Relaxed structures from a DFT study of these cases:
- a 2-atom Au cluster on Pt(111)
- a single Au adatom on Pt(111)
- a 3-atom Au cluster on Pt(111)
- a 4-atom Au cluster on Pt(111)
- a 5-atom Au cluster on Pt(111)
- a 6-atom Au cluster on Pt(111)

They can include metastable forms and reference structures, such as a clean host or a free molecule. Learned potentials proposed many of the starting structures, and made any amorphous part.

A slab (Au6Pt64), relaxed in PBEsol with the first 32 atoms held:
70
Lattice="11.0829 0 0 5.5415 9.5981 0 0 0 25.2529" pbc="T T F"
Pt 1.386 0.799 1.996
Pt 4.156 0.799 1.996
Pt 6.927 0.799 1.996
Pt 9.698 0.799 1.996
Pt 2.771 3.199 1.996
Pt 5.542 3.199 1.996
Pt 8.312 3.199 1.996
Pt 11.083 3.199 1.996
Pt 4.156 5.599 1.996
Pt 6.927 5.599 1.996
Pt 9.698 5.599 1.996
Pt 12.469 5.599 1.996
Pt 5.542 7.998 1.996
Pt 8.312 7.998 1.996
Pt 11.083 7.998 1.996
Pt 13.853 7.998 1.996
Pt 2.771 1.6 4.258
Pt 5.542 1.6 4.258
Pt 8.312 1.6 4.258
Pt 11.083 1.6 4.258
Pt 4.156 4 4.258
Pt 6.927 4 4.258
Pt 9.698 4 4.258
Pt 12.469 4 4.258
Pt 5.542 6.399 4.258
Pt 8.312 6.399 4.258
Pt 11.083 6.399 4.258
Pt 13.853 6.399 4.258
Pt 6.927 8.799 4.258
Pt 9.698 8.799 4.258
Pt 12.469 8.799 4.258
Pt 15.239 8.799 4.258
Pt 0.012 0.007 6.5
Pt 2.78 0.005 6.521
Pt 5.529 0.038 6.485
Pt 8.319 0.009 6.499
Pt 1.394 2.406 6.521
Pt 6.926 2.406 6.505
Pt 9.706 2.407 6.511
Pt 2.798 4.77 6.485
Pt 5.546 4.796 6.505
Pt 8.294 4.789 6.489
Pt 11.09 4.792 6.49
Pt 4.167 7.2 6.499
Pt 6.937 7.203 6.511
Pt 9.695 7.209 6.49
Pt 12.493 7.214 6.473
Pt 4.136 2.389 6.553
Pt 9.716 5.61 8.67
Pt 12.537 5.642 8.659
Pt 11.154 8.037 8.659
Pt 1.399 0.808 8.792
Pt 6.938 0.813 8.779
Pt 9.713 0.801 8.785
Pt 11.109 3.128 8.793
Pt 5.522 3.189 8.791
Pt 8.254 3.156 8.784
Pt 4.173 5.603 8.779
Pt 6.859 5.572 8.784
Pt 5.55 8.012 8.785
Pt 8.263 8.057 8.793
Pt 13.951 8.055 8.805
Pt 4.167 0.83 8.892
Pt 2.802 3.195 8.892
Au 9.634 3.97 10.909
Au 8.254 6.359 10.909
Au 12.55 7.246 10.915
Au 12.388 4.351 10.967
Au 9.962 8.554 10.967
Au 10.59 6.115 12.265
